Relaxed surfaces of Al2Fe2Mn (Cmmm)

Miller indices refer to the conventional cell with roughly a = 18.8 Å, b = 3.7 Å, c = 3.7 Å. A slab's termination, or an adsorbate's site, needn't be the most stable one. Unless it was free, the lattice is the bulk crystal's, which may come from another functional.

A (100) slab (4 Al, 4 Fe and 2 Mn atoms), relaxed in RPBE:
10
Lattice="3.6992 0 0 0 3.7891 0 0 0 21.767" pbc="T T F"
Mn 1.85 0 7.111
Al 0 1.895 7.218
Fe 0 0 9.027
Fe 1.85 1.895 9.044
Al 1.85 0 10.884
Al 0 1.895 10.884
Fe 0 0 12.741
Fe 1.85 1.895 12.723
Al 0 1.895 14.55
Mn 1.85 0 14.654

A (100) slab with N added as an adsorbate (16 Al, 16 Fe, 8 Mn and 1 N atoms, net moment 0.1 μB), relaxed in RPBE with the first 24 atoms held:
41
Lattice="0 7.5782 0 -7.3985 -3.7891 0 0 0 21.767" pbc="T T F"
Mn -5.549 0 5.861
Mn -1.85 0 5.861
Mn -5.549 3.789 5.861
Mn -1.85 3.789 5.861
Al -3.699 -1.895 5.968
Al -3.699 1.895 5.968
Al 0 1.895 5.968
Al 0 5.684 5.968
Fe -5.549 -1.895 7.794
Fe -3.699 0 7.777
Fe 0 0 7.777
Fe -5.549 1.895 7.794
Fe -1.85 1.895 7.794
Fe -3.699 3.789 7.777
Fe 0 3.789 7.777
Fe -1.85 5.684 7.794
Al -3.699 -1.895 9.634
Al -5.549 0 9.634
Al -1.85 0 9.634
Al -3.699 1.895 9.634
Al 0 1.895 9.634
Al -5.549 3.789 9.634
Al -1.85 3.789 9.634
Al 0 5.684 9.634
Fe -5.581 -1.901 11.462
Fe -3.697 0 11.477
Fe 0 0 11.505
Fe -5.581 1.901 11.462
Fe -1.818 1.889 11.462
Fe -3.701 3.789 11.477
Fe 0 3.789 11.5
Fe -1.818 5.69 11.462
Al -3.699 -1.895 13.263
Mn -5.53 0 13.327
Al -3.699 1.895 13.263
Mn -1.868 3.789 13.327
Mn -1.939 0 13.402
Al 0 1.905 13.353
Mn -5.459 3.789 13.402
Al 0 5.673 13.353
N 0 0 13.749

A (100) slab with O added as an adsorbate (16 Al, 16 Fe, 8 Mn and 1 O atoms, net moment 0.1 μB), relaxed in RPBE with the first 24 atoms held:
41
Lattice="0 7.5782 0 -7.3985 -3.7891 0 0 0 21.767" pbc="T T F"
Mn -5.549 0 5.861
Mn -1.85 0 5.861
Mn -5.549 3.789 5.861
Mn -1.85 3.789 5.861
Al -3.699 -1.895 5.968
Al -3.699 1.895 5.968
Al 0 1.895 5.968
Al 0 5.684 5.968
Fe -5.549 -1.895 7.794
Fe -3.699 0 7.777
Fe 0 0 7.777
Fe -5.549 1.895 7.794
Fe -1.85 1.895 7.794
Fe -3.699 3.789 7.777
Fe 0 3.789 7.777
Fe -1.85 5.684 7.794
Al -3.699 -1.895 9.634
Al -5.549 0 9.634
Al -1.85 0 9.634
Al -3.699 1.895 9.634
Al 0 1.895 9.634
Al -5.549 3.789 9.634
Al -1.85 3.789 9.634
Al 0 5.684 9.634
Fe 0 0 11.363
Fe -5.628 -1.944 11.491
Fe -3.731 0 11.48
Fe -1.771 1.845 11.491
Fe -5.628 1.944 11.491
Fe -3.667 3.789 11.48
Fe 0 3.789 11.508
Fe -1.771 5.733 11.491
Al -3.699 -1.895 13.239
Al -3.699 1.895 13.239
Mn -5.599 0 13.345
Mn -1.8 3.789 13.345
Mn -1.977 0 13.418
Al 0 1.762 13.359
Mn -5.421 3.789 13.418
Al 0 5.816 13.359
O 0 0 14.232

A (100) slab (16 Al, 16 Fe and 8 Mn atoms, net moment 0.3 μB), relaxed in RPBE with the first 24 atoms held:
40
Lattice="0 7.5782 0 -7.3985 -3.7891 0 0 0 21.767" pbc="T T F"
Mn -5.549 0 5.861
Mn -1.85 0 5.861
Mn -5.549 3.789 5.861
Mn -1.85 3.789 5.861
Al -3.699 -1.895 5.968
Al -3.699 1.895 5.968
Al 0 1.895 5.968
Al 0 5.684 5.968
Fe -5.549 -1.895 7.794
Fe -3.699 0 7.777
Fe 0 0 7.777
Fe -5.549 1.895 7.794
Fe -1.85 1.895 7.794
Fe -3.699 3.789 7.777
Fe 0 3.789 7.777
Fe -1.85 5.684 7.794
Al -3.699 -1.895 9.634
Al -5.549 0 9.634
Al -1.85 0 9.634
Al -3.699 1.895 9.634
Al 0 1.895 9.634
Al -5.549 3.789 9.634
Al -1.85 3.789 9.634
Al 0 5.684 9.634
Fe -5.563 -1.896 11.465
Fe -3.702 0 11.477
Fe 0 0 11.486
Fe -5.563 1.896 11.465
Fe -1.836 1.893 11.465
Fe -3.696 3.789 11.477
Fe 0 3.789 11.485
Fe -1.836 5.685 11.465
Al -3.699 -1.895 13.278
Al -3.699 1.895 13.278
Al 0 1.893 13.3
Al 0 5.685 13.3
Mn -5.542 0 13.383
Mn -1.862 0 13.385
Mn -5.536 3.789 13.385
Mn -1.856 3.789 13.383
